Relaxed structures from a DFT study of the coincidence interface of NiAl(110) with N-terminated wurtzite AlN(000-1)

They can include metastable forms and reference structures, such as a clean host or a free molecule. Learned potentials proposed many of the starting structures, and made any amorphous part.

A slab (Al98N44Ni54), relaxed in r2SCAN with the first 38 atoms held:
196
Lattice="0 8.0993 0 -11.4542 0 0 0 0 35.9672" pbc="T T F"
N -9.78 0.406 14.147
N -4.585 1.871 14.147
N -7.696 2.584 14.093
N -10.831 3.318 14.072
N -2.51 4.079 14.114
N -5.62 4.825 14.141
N -8.713 5.543 14.138
N -0.382 6.274 14.121
N -3.549 7.024 14.084
N -6.683 7.758 14.07
N -1.452 1.139 14.175
Al -2.155 5.847 14.616
Al -3.206 0.655 14.741
Al -6.334 1.389 14.684
Al -9.443 2.183 14.717
Al -10.458 5.037 14.687
Al -5.301 6.611 14.686
Al -1.116 2.924 14.766
Al -4.247 3.633 14.808
Al -7.35 4.309 14.781
Al -8.4 7.311 14.786
Al -0.059 8.02 14.816
Ni -6.362 7.704 16.976
Ni -9.267 3.592 17.055
Ni -3.523 7.71 17.091
Al -7.822 1.607 17.235
Al -4.938 1.633 17.211
Al -2.098 1.623 17.25
Ni -6.432 3.643 17.201
Ni -0.684 3.629 17.182
Ni -9.199 7.661 17.232
Al -10.707 1.596 17.264
Ni -3.584 3.658 17.253
Al -10.674 5.669 17.316
Al -7.819 5.661 17.271
Al -4.978 5.652 17.285
Al -2.094 5.662 17.331
Ni -0.631 7.693 17.266
N -3.206 0.713 6.974
N -6.33 1.451 6.981
N -9.455 2.189 6.981
N -1.124 2.924 6.98
N -4.245 3.66 6.967
N -7.371 4.396 6.966
N -10.496 5.133 6.983
N -2.164 5.871 6.993
N -5.287 6.607 6.989
N -8.412 7.342 6.972
N -0.083 8.076 6.966
Al -9.789 0.42 7.27
Al -1.457 1.156 7.273
Al -4.579 1.893 7.273
Al -7.705 2.631 7.277
Al -10.83 3.367 7.285
Al -2.499 4.102 7.282
Al -5.622 4.837 7.269
Al -8.745 5.574 7.272
Al -0.415 6.313 7.29
Al -3.539 7.049 7.293
Al -6.665 7.784 7.281
N -9.788 0.397 9.258
N -1.451 1.133 9.261
N -4.571 1.872 9.262
N -7.699 2.608 9.266
N -10.826 3.345 9.276
N -2.495 4.082 9.272
N -5.617 4.813 9.257
N -8.738 5.551 9.261
N -0.407 6.292 9.28
N -3.531 7.028 9.285
N -6.662 7.761 9.272
Al -3.196 0.697 9.729
Al -6.319 1.428 9.713
Al -9.447 2.158 9.715
Al -1.122 2.896 9.723
Al -4.244 3.635 9.724
Al -7.363 4.372 9.721
Al -10.483 5.109 9.725
Al -2.154 5.843 9.729
Al -5.284 6.576 9.713
Al -8.415 7.316 9.717
Al -0.078 8.058 9.734
N -3.2 0.721 11.683
N -6.32 1.446 11.663
N -9.449 2.173 11.661
N -1.13 2.914 11.669
N -4.253 3.655 11.672
N -7.364 4.39 11.67
N -10.48 5.126 11.678
N -2.156 5.863 11.688
N -5.292 6.594 11.663
N -8.423 7.335 11.664
N -0.082 8.081 11.686
Al -3.545 7.053 12.148
Al -6.674 7.781 12.14
Al -9.789 0.421 12.201
Al -1.455 1.163 12.217
Al -4.582 1.899 12.191
Al -7.704 2.625 12.158
Al -10.832 3.356 12.152
Al -2.507 4.095 12.18
Al -5.623 4.837 12.195
Al -8.732 5.575 12.192
Al -0.4 6.314 12.178
Al -10.67 3.63 19.201
Al -7.839 3.629 19.2
Al -4.98 3.641 19.242
Al -2.098 3.642 19.235
Al -10.669 7.685 19.25
Al -7.789 7.688 19.202
Al -4.975 7.699 19.162
Al -2.122 7.696 19.22
Ni -9.24 1.588 19.258
Ni -6.388 1.629 19.26
Ni -3.548 1.633 19.287
Ni -0.672 1.61 19.283
Ni -9.223 5.662 19.309
Ni -6.403 5.651 19.316
Ni -3.56 5.672 19.287
Ni -0.651 5.666 19.289
Ni -9.248 3.634 21.235
Ni -0.658 3.64 21.242
Ni -6.387 7.691 21.234
Ni -3.544 7.692 21.24
Al -10.68 1.614 21.267
Al -7.821 1.611 21.266
Al -4.968 1.616 21.271
Al -2.101 1.616 21.279
Ni -6.404 3.64 21.278
Ni -3.534 3.643 21.277
Al -10.68 5.663 21.294
Al -7.826 5.665 21.308
Al -4.964 5.668 21.294
Al -2.097 5.667 21.288
Ni -9.24 7.69 21.281
Ni -0.668 7.692 21.265
Ni -9.254 1.6 23.276
Ni -6.393 1.621 23.271
Ni -3.54 1.621 23.277
Ni -0.653 1.606 23.279
Al -10.679 3.641 23.286
Al -7.842 3.638 23.294
Al -4.972 3.641 23.298
Al -2.074 3.644 23.292
Ni -6.393 5.65 23.303
Ni -9.265 5.675 23.331
Ni -3.53 5.656 23.298
Ni -0.651 5.673 23.312
Al -10.682 7.688 23.298
Al -7.808 7.688 23.305
Al -4.971 7.689 23.291
Al -2.107 7.688 23.292
Al -10.676 1.645 25.31
Al -7.815 1.61 25.289
Al -4.985 1.626 25.311
Al -2.109 1.615 25.251
Ni -9.236 3.639 25.328
Ni -6.439 3.65 25.339
Ni -3.535 3.65 25.29
Ni -0.622 3.639 25.335
Al -7.819 5.678 25.314
Al -4.976 5.675 25.316
Al -2.093 5.681 25.297
Ni -9.26 7.691 25.339
Ni -3.57 7.698 25.331
Ni -0.627 7.693 25.32
Al -10.677 5.633 25.375
Ni -6.394 7.698 25.361
Ni -9.268 1.588 27.237
Ni -0.711 1.639 27.221
Ni -3.509 1.618 27.271
Ni -6.426 1.671 27.331
Al -4.937 3.665 27.272
Al -2.095 3.67 27.262
Ni -9.181 5.714 27.321
Ni -6.437 5.673 27.337
Ni -3.539 5.717 27.307
Ni -0.683 5.696 27.328
Al -2.088 7.709 27.276
Ni -10.608 3.666 27.411
Al -10.636 7.698 27.412
Al -7.827 7.744 27.41
Al -5.035 7.721 27.429
Al -7.941 3.568 27.451
Al -10.775 1.828 29.126
Ni -6.196 3.733 29.187
Ni -3.488 3.687 29.213
Ni -0.833 3.695 29.183
Ni -3.461 7.735 29.209
Ni -0.741 7.74 29.193
Al -4.915 1.662 29.326
Al -10.665 5.521 29.261
Al -2.111 1.652 29.45
Al -7.887 5.436 29.352
Al -4.91 5.722 29.398
Al -2.1 5.724 29.472

A slab (Al98N44Ni54, net moment 6.8 μB), relaxed in r2SCAN with the first 38 atoms held:
196
Lattice="0 8.0993 0 -11.4542 0 0 0 0 35.9672" pbc="T T F"
N -9.78 0.406 14.147
N -4.585 1.871 14.147
N -7.696 2.584 14.093
N -10.831 3.318 14.072
N -2.51 4.079 14.114
N -5.62 4.825 14.141
N -8.713 5.543 14.138
N -0.382 6.274 14.121
N -3.549 7.024 14.084
N -6.683 7.758 14.07
N -1.452 1.139 14.175
Al -2.155 5.847 14.616
Al -3.206 0.655 14.741
Al -6.334 1.389 14.684
Al -9.443 2.183 14.717
Al -10.458 5.037 14.687
Al -5.301 6.611 14.686
Al -1.116 2.924 14.766
Al -4.247 3.633 14.808
Al -7.35 4.309 14.781
Al -8.4 7.311 14.786
Al -0.059 8.02 14.816
Ni -6.362 7.704 16.976
Ni -9.267 3.592 17.055
Ni -3.523 7.71 17.091
Al -7.822 1.607 17.235
Al -4.938 1.633 17.211
Al -2.098 1.623 17.25
Ni -6.432 3.643 17.201
Ni -0.684 3.629 17.182
Ni -9.199 7.661 17.232
Al -10.707 1.596 17.264
Ni -3.584 3.658 17.253
Al -10.674 5.669 17.316
Al -7.819 5.661 17.271
Al -4.978 5.652 17.285
Al -2.094 5.662 17.331
Ni -0.631 7.693 17.266
N -10.491 5.134 6.828
N -0.078 8.074 6.812
N -3.202 0.723 6.937
N -6.326 1.444 6.857
N -9.449 2.194 6.942
N -1.124 2.919 6.943
N -4.243 3.666 6.855
N -7.367 4.393 6.93
N -5.284 6.605 6.865
N -8.406 7.347 6.937
N -2.156 5.874 6.952
Al -4.623 1.936 7.232
Al -5.571 4.858 7.232
Al -0.35 6.332 7.216
Al -6.606 7.798 7.239
Al -9.85 0.407 7.26
Al -1.402 1.105 7.259
Al -7.654 2.587 7.272
Al -10.818 3.434 7.278
Al -2.547 4.088 7.287
Al -8.801 5.559 7.264
Al -3.589 7.039 7.29
N -9.772 0.4 9.204
N -1.465 1.147 9.204
N -4.56 1.859 9.207
N -7.714 2.622 9.213
N -10.829 3.328 9.222
N -2.482 4.088 9.224
N -5.63 4.804 9.205
N -8.729 5.557 9.208
N -0.419 6.29 9.214
N -3.518 7.029 9.233
N -6.676 7.758 9.216
Al -6.317 1.422 9.691
Al -9.447 2.153 9.745
Al -4.247 3.627 9.708
Al -7.362 4.376 9.746
Al -10.489 5.109 9.701
Al -5.293 6.57 9.693
Al -8.407 7.315 9.743
Al -0.08 8.052 9.706
Al -3.198 0.697 9.753
Al -1.122 2.893 9.751
Al -2.142 5.845 9.755
N -6.322 1.447 11.638
N -4.25 3.654 11.649
N -10.48 5.123 11.65
N -5.29 6.594 11.638
N -3.198 0.718 11.678
N -9.449 2.172 11.658
N -1.13 2.911 11.665
N -7.366 4.388 11.667
N -2.156 5.861 11.683
N -8.425 7.333 11.661
N -0.082 8.081 11.656
Al -6.671 7.783 12.149
Al -9.792 0.419 12.215
Al -1.452 1.159 12.232
Al -4.585 1.901 12.198
Al -7.701 2.623 12.174
Al -10.831 3.36 12.167
Al -2.511 4.093 12.195
Al -5.62 4.838 12.201
Al -8.735 5.574 12.206
Al -0.396 6.316 12.183
Al -3.549 7.052 12.164
Al -10.67 3.628 19.202
Al -7.84 3.628 19.201
Al -4.98 3.64 19.243
Al -2.098 3.641 19.236
Al -7.789 7.687 19.203
Al -4.975 7.698 19.164
Al -2.122 7.695 19.221
Ni -9.24 1.586 19.256
Ni -6.388 1.629 19.258
Ni -3.549 1.632 19.287
Ni -0.672 1.609 19.282
Ni -6.403 5.649 19.314
Ni -9.223 5.661 19.308
Ni -3.56 5.671 19.286
Ni -0.651 5.665 19.287
Al -10.669 7.684 19.251
Ni -9.248 3.632 21.236
Ni -0.658 3.637 21.243
Ni -6.387 7.688 21.235
Ni -3.544 7.69 21.241
Al -10.681 1.612 21.267
Al -7.821 1.609 21.266
Al -4.969 1.613 21.271
Al -2.101 1.614 21.279
Ni -6.405 3.638 21.279
Ni -3.534 3.641 21.278
Al -10.68 5.66 21.293
Al -7.826 5.663 21.307
Al -4.964 5.665 21.294
Al -2.097 5.665 21.288
Ni -9.24 7.688 21.282
Ni -0.668 7.689 21.267
Ni -9.254 1.597 23.276
Ni -6.393 1.618 23.271
Ni -3.541 1.618 23.278
Ni -0.654 1.602 23.279
Al -10.679 3.637 23.287
Al -7.842 3.635 23.294
Al -4.972 3.637 23.298
Al -2.074 3.64 23.292
Ni -6.393 5.646 23.304
Ni -9.266 5.671 23.331
Ni -3.53 5.652 23.298
Ni -0.651 5.67 23.312
Al -10.682 7.684 23.299
Al -7.809 7.684 23.306
Al -4.971 7.685 23.292
Al -2.108 7.684 23.292
Al -10.677 1.64 25.311
Al -7.815 1.605 25.289
Al -4.985 1.621 25.311
Al -2.109 1.611 25.251
Ni -9.236 3.635 25.328
Ni -6.439 3.645 25.339
Ni -3.535 3.645 25.29
Ni -0.623 3.634 25.335
Al -7.819 5.673 25.314
Al -4.976 5.67 25.317
Al -2.093 5.676 25.297
Ni -9.26 7.686 25.339
Ni -3.57 7.694 25.332
Ni -0.628 7.688 25.32
Al -10.678 5.628 25.375
Ni -6.395 7.694 25.362
Ni -9.268 1.582 27.237
Ni -0.711 1.634 27.221
Ni -3.509 1.612 27.271
Ni -6.426 1.666 27.331
Al -4.937 3.66 27.272
Al -2.095 3.664 27.262
Ni -9.182 5.709 27.32
Ni -6.438 5.668 27.337
Ni -3.539 5.712 27.307
Ni -0.683 5.69 27.328
Al -2.088 7.704 27.276
Ni -10.608 3.66 27.412
Al -10.637 7.692 27.412
Al -7.828 7.738 27.41
Al -5.035 7.716 27.429
Al -7.942 3.563 27.451
Al -10.775 1.822 29.127
Ni -6.196 3.728 29.187
Ni -3.489 3.681 29.213
Ni -0.832 3.69 29.183
Ni -3.461 7.729 29.209
Ni -0.742 7.735 29.193
Al -4.916 1.657 29.326
Al -10.665 5.516 29.262
Al -2.112 1.646 29.449
Al -7.888 5.431 29.353
Al -4.911 5.716 29.398
Al -2.1 5.719 29.471

A slab (Al98N44Ni54), relaxed in r2SCAN with the first 38 atoms held:
196
Lattice="0 8.0993 0 -11.4542 0 0 0 0 35.7442" pbc="T T F"
N -10.831 3.318 15.848
N -6.683 7.758 15.846
N -9.78 0.406 15.923
N -4.585 1.871 15.923
N -7.696 2.584 15.869
N -2.51 4.079 15.89
N -5.62 4.825 15.917
N -8.713 5.543 15.914
N -0.382 6.274 15.897
N -3.549 7.024 15.86
N -1.452 1.139 15.951
Al -2.155 5.847 16.392
Al -3.206 0.655 16.517
Al -6.334 1.389 16.46
Al -9.443 2.183 16.493
Al -1.116 2.924 16.542
Al -10.458 5.037 16.463
Al -5.301 6.611 16.462
Al -4.247 3.633 16.584
Al -7.35 4.309 16.557
Al -8.4 7.311 16.562
Al -0.059 8.02 16.592
Ni -9.267 3.592 18.831
Ni -6.362 7.704 18.752
Ni -3.523 7.71 18.867
Al -10.707 1.596 19.04
Al -7.822 1.607 19.011
Al -4.938 1.633 18.987
Al -2.098 1.623 19.026
Ni -6.432 3.643 18.977
Ni -0.684 3.629 18.958
Ni -3.584 3.658 19.029
Al -7.819 5.661 19.047
Ni -9.199 7.661 19.009
Ni -0.631 7.693 19.042
Al -10.674 5.669 19.092
Al -4.978 5.652 19.061
Al -2.094 5.662 19.107
Al -2.768 1.844 6.557
Al -5.926 2.291 6.641
Ni -0.994 3.382 6.618
Ni -4.12 3.841 6.63
Ni -6.835 4.55 6.629
Al -10.679 5.056 6.629
Al -5.16 6.222 6.636
Al -8.219 6.501 6.582
Ni -3.19 7.696 6.61
Ni -0.644 0.298 6.657
Al -10.498 2.086 6.695
Al -2.152 5.552 6.67
N -3.188 0.732 8.341
N -6.307 1.483 8.339
N -8.384 7.28 8.342
N -9.531 2.15 8.353
N -7.382 4.396 8.49
N -10.485 5.137 8.528
N -5.271 6.604 8.518
N -0.095 8.05 8.461
N -1.124 2.934 8.59
N -4.232 3.659 8.573
N -2.145 5.839 8.575
Al -9.785 0.365 8.944
Al -7.761 2.631 8.922
Al -6.655 7.809 8.941
Al -1.43 1.155 9.034
Al -4.569 1.89 9.04
Al -3.521 7.055 9.036
Al -10.85 3.387 9.093
Al -2.496 4.092 9.107
Al -5.632 4.826 9.053
Al -8.74 5.557 9.078
Al -0.415 6.319 9.073
N -9.777 0.384 10.872
N -1.458 1.127 10.938
N -4.572 1.858 10.926
N -7.714 2.599 10.862
N -3.531 7.046 10.944
N -6.673 7.781 10.872
N -10.808 3.34 10.975
N -2.497 4.081 11.004
N -5.624 4.816 10.954
N -8.735 5.556 10.954
N -0.4 6.292 10.974
Al -3.193 0.691 11.537
Al -6.333 1.424 11.478
Al -9.435 2.133 11.492
Al -1.118 2.886 11.524
Al -4.249 3.63 11.523
Al -7.365 4.351 11.5
Al -10.477 5.107 11.537
Al -2.154 5.847 11.526
Al -5.293 6.586 11.479
Al -8.403 7.32 11.496
Al -0.065 8.054 11.514
N -3.201 0.721 13.433
N -6.325 1.444 13.385
N -9.441 2.16 13.393
N -1.124 2.906 13.42
N -4.258 3.649 13.422
N -7.369 4.376 13.406
N -10.478 5.122 13.431
N -2.158 5.868 13.434
N -5.297 6.6 13.39
N -8.417 7.333 13.397
N -0.073 8.081 13.422
Al -9.784 0.418 14.015
Al -1.451 1.161 14.033
Al -4.587 1.9 14.006
Al -7.704 2.621 13.972
Al -10.827 3.35 13.962
Al -2.507 4.094 13.986
Al -5.628 4.84 13.998
Al -8.728 5.574 14.001
Al -0.399 6.317 13.99
Al -3.552 7.055 13.963
Al -6.675 7.785 13.955
Al -4.976 7.699 20.943
Ni -9.237 1.584 21.031
Ni -6.386 1.626 21.027
Al -10.669 3.626 20.98
Al -7.836 3.625 20.985
Al -4.981 3.639 21.025
Al -2.103 3.64 21.013
Ni -3.563 5.672 21.048
Al -10.668 7.684 21.027
Al -7.787 7.686 20.982
Al -2.121 7.696 20.996
Ni -3.551 1.633 21.054
Ni -0.674 1.608 21.054
Ni -6.401 5.647 21.077
Ni -9.22 5.658 21.071
Ni -0.652 5.664 21.05
Al -10.682 1.611 23.044
Al -7.818 1.612 23.049
Ni -9.246 3.634 23.016
Ni -0.664 3.637 23.012
Ni -6.385 7.688 23.011
Ni -3.546 7.693 23.008
Ni -0.669 7.689 23.042
Al -4.967 1.613 23.055
Al -2.103 1.614 23.054
Ni -6.396 3.638 23.07
Ni -3.538 3.64 23.065
Al -10.682 5.661 23.056
Al -7.819 5.661 23.075
Al -4.963 5.666 23.068
Al -2.102 5.665 23.054
Ni -9.239 7.686 23.053
Al -10.687 3.638 25.034
Al -2.105 7.687 25.049
Ni -9.263 1.609 25.074
Ni -6.391 1.623 25.081
Ni -3.53 1.62 25.087
Ni -0.659 1.609 25.08
Al -7.835 3.638 25.069
Al -4.96 3.638 25.089
Al -2.087 3.639 25.061
Ni -9.264 5.67 25.093
Ni -6.39 5.654 25.1
Ni -3.529 5.655 25.089
Ni -0.659 5.667 25.083
Al -10.689 7.688 25.059
Al -7.813 7.689 25.057
Al -4.961 7.688 25.052
Ni -9.259 3.638 27.047
Ni -0.664 3.636 27.045
Al -10.687 1.63 27.105
Al -7.829 1.606 27.09
Al -4.961 1.618 27.102
Al -2.091 1.605 27.091
Ni -6.411 3.64 27.102
Ni -3.508 3.636 27.1
Al -10.69 5.646 27.114
Al -7.83 5.671 27.1
Al -4.957 5.658 27.108
Al -2.091 5.67 27.093
Ni -9.259 7.687 27.055
Ni -6.385 7.687 27.067
Ni -3.533 7.69 27.064
Ni -0.665 7.689 27.053
Ni -9.259 1.593 29.001
Ni -6.403 1.625 29.009
Ni -3.518 1.624 29.011
Ni -0.662 1.594 29.002
Ni -10.689 3.638 29.022
Ni -9.26 5.682 29.01
Ni -6.4 5.652 29.016
Ni -3.516 5.652 29.014
Ni -0.665 5.683 29.007
Al -7.925 3.638 29.19
Al -4.959 3.638 29.189
Al -1.996 3.638 29.19
Al -10.689 7.688 29.162
Al -7.832 7.688 29.177
Al -4.959 7.688 29.189
Al -2.089 7.689 29.178

A slab (Al98N44Ni54, net moment 0.8 μB), relaxed in r2SCAN with the first 38 atoms held:
196
Lattice="0 8.0993 0 -11.4542 0 0 0 0 35.7442" pbc="T T F"
N -10.831 3.318 15.848
N -6.683 7.758 15.846
N -9.78 0.406 15.923
N -4.585 1.871 15.923
N -7.696 2.584 15.869
N -2.51 4.079 15.89
N -5.62 4.825 15.917
N -8.713 5.543 15.914
N -0.382 6.274 15.897
N -3.549 7.024 15.86
N -1.452 1.139 15.951
Al -2.155 5.847 16.392
Al -3.206 0.655 16.517
Al -6.334 1.389 16.46
Al -9.443 2.183 16.493
Al -1.116 2.924 16.542
Al -10.458 5.037 16.463
Al -5.301 6.611 16.462
Al -4.247 3.633 16.584
Al -7.35 4.309 16.557
Al -8.4 7.311 16.562
Al -0.059 8.02 16.592
Ni -9.267 3.592 18.831
Ni -6.362 7.704 18.752
Ni -3.523 7.71 18.867
Al -10.707 1.596 19.04
Al -7.822 1.607 19.011
Al -4.938 1.633 18.987
Al -2.098 1.623 19.026
Ni -6.432 3.643 18.977
Ni -0.684 3.629 18.958
Ni -3.584 3.658 19.029
Al -7.819 5.661 19.047
Ni -9.199 7.661 19.009
Ni -0.631 7.693 19.042
Al -10.674 5.669 19.092
Al -4.978 5.652 19.061
Al -2.094 5.662 19.107
Ni -3.246 7.285 5.486
Ni -1.34 3.279 6.506
Al -5.125 6.237 6.54
Ni -0.893 7.874 6.476
Al -3.004 1.218 6.637
Ni -3.918 3.672 6.554
Ni -6.812 4.54 6.571
Al -10.827 5.08 6.582
Al -2.169 5.609 6.636
Al -8.266 6.462 6.553
Al -5.845 2.287 6.695
Al -11.109 1.768 7.185
N -8.387 7.269 8.321
N -0.09 0.049 8.373
N -6.314 1.479 8.355
N -9.599 2.136 8.391
N -5.244 6.591 8.427
N -3.196 0.756 8.513
N -1.027 2.866 8.527
N -7.388 4.391 8.455
N -10.511 5.151 8.487
N -2.152 5.854 8.538
N -4.233 3.637 8.561
Al -7.79 2.624 8.897
Al -6.637 7.79 8.907
Al -9.744 0.351 8.991
Al -2.475 4.065 9.029
Al -5.62 4.822 9.014
Al -0.421 6.369 9.021
Al -3.525 7.07 9.015
Al -1.485 1.154 9.123
Al -4.571 1.903 9.101
Al -10.813 3.434 9.147
Al -8.744 5.549 9.053
N -7.725 2.596 10.848
N -6.667 7.77 10.847
N -9.776 0.373 10.89
N -5.625 4.819 10.925
N -8.741 5.552 10.931
N -0.4 6.313 10.931
N -3.535 7.036 10.934
N -1.444 1.128 10.987
N -4.588 1.864 10.972
N -10.812 3.358 11.002
N -2.478 4.069 10.951
Al -3.205 0.682 11.543
Al -6.345 1.42 11.477
Al -9.436 2.135 11.498
Al -1.119 2.895 11.547
Al -4.242 3.639 11.507
Al -7.363 4.347 11.483
Al -10.481 5.128 11.54
Al -2.154 5.84 11.497
Al -5.291 6.579 11.476
Al -8.39 7.307 11.495
Al -0.06 8.049 11.543
N -3.202 0.717 13.436
N -6.333 1.441 13.384
N -9.444 2.159 13.393
N -1.127 2.911 13.43
N -4.253 3.656 13.412
N -7.369 4.375 13.393
N -10.479 5.13 13.428
N -2.154 5.864 13.413
N -5.298 6.598 13.385
N -8.413 7.329 13.391
N -0.07 8.076 13.434
Al -9.779 0.416 14.02
Al -1.454 1.16 14.038
Al -4.589 1.902 14
Al -7.705 2.622 13.974
Al -10.827 3.354 13.965
Al -2.51 4.098 13.992
Al -5.628 4.839 13.997
Al -8.725 5.573 14.003
Al -0.403 6.315 13.999
Al -3.551 7.05 13.962
Al -6.673 7.784 13.959
Al -4.976 7.699 20.943
Ni -9.237 1.583 21.03
Ni -6.386 1.627 21.026
Al -10.669 3.625 20.98
Al -7.836 3.624 20.985
Al -4.981 3.639 21.025
Al -2.103 3.64 21.013
Ni -3.563 5.672 21.047
Ni -0.652 5.664 21.05
Al -10.668 7.684 21.027
Al -7.787 7.686 20.982
Al -2.121 7.696 20.997
Ni -3.551 1.633 21.053
Ni -0.674 1.607 21.053
Ni -6.4 5.646 21.076
Ni -9.22 5.658 21.07
Al -10.682 1.611 23.044
Al -7.818 1.611 23.048
Ni -9.246 3.633 23.017
Ni -0.663 3.636 23.013
Ni -6.385 7.687 23.011
Ni -3.545 7.692 23.008
Ni -0.669 7.688 23.042
Al -4.967 1.613 23.055
Al -2.103 1.614 23.054
Ni -6.396 3.637 23.07
Ni -3.537 3.639 23.065
Al -10.682 5.661 23.056
Al -7.819 5.66 23.075
Al -4.963 5.665 23.068
Al -2.102 5.664 23.054
Ni -9.239 7.685 23.053
Al -10.687 3.637 25.035
Al -2.105 7.685 25.049
Ni -9.263 1.608 25.074
Ni -6.391 1.621 25.081
Ni -3.53 1.619 25.086
Ni -0.659 1.608 25.079
Al -7.835 3.636 25.068
Al -4.96 3.637 25.088
Al -2.087 3.638 25.061
Ni -9.264 5.669 25.093
Ni -6.39 5.652 25.099
Ni -3.529 5.653 25.088
Ni -0.659 5.666 25.083
Al -10.688 7.687 25.06
Al -7.813 7.688 25.057
Al -4.961 7.687 25.052
Ni -9.259 3.637 27.048
Ni -0.664 3.635 27.046
Al -10.687 1.628 27.106
Al -7.829 1.604 27.089
Al -4.961 1.617 27.102
Al -2.091 1.604 27.091
Ni -6.411 3.638 27.101
Ni -3.508 3.634 27.099
Al -10.69 5.645 27.114
Al -7.83 5.669 27.1
Al -4.957 5.656 27.107
Al -2.091 5.668 27.093
Ni -9.259 7.685 27.055
Ni -6.385 7.685 27.067
Ni -3.533 7.688 27.064
Ni -0.665 7.688 27.053
Ni -9.257 1.592 29.001
Ni -6.402 1.623 29.009
Ni -3.518 1.623 29.01
Ni -0.664 1.592 29.002
Ni -10.688 3.636 29.025
Ni -9.258 5.681 29.01
Ni -6.4 5.651 29.016
Ni -3.516 5.651 29.014
Ni -0.667 5.681 29.007
Al -7.923 3.636 29.19
Al -4.959 3.636 29.188
Al -1.998 3.636 29.19
Al -10.688 7.686 29.162
Al -7.831 7.687 29.177
Al -4.959 7.687 29.189
Al -2.09 7.687 29.178
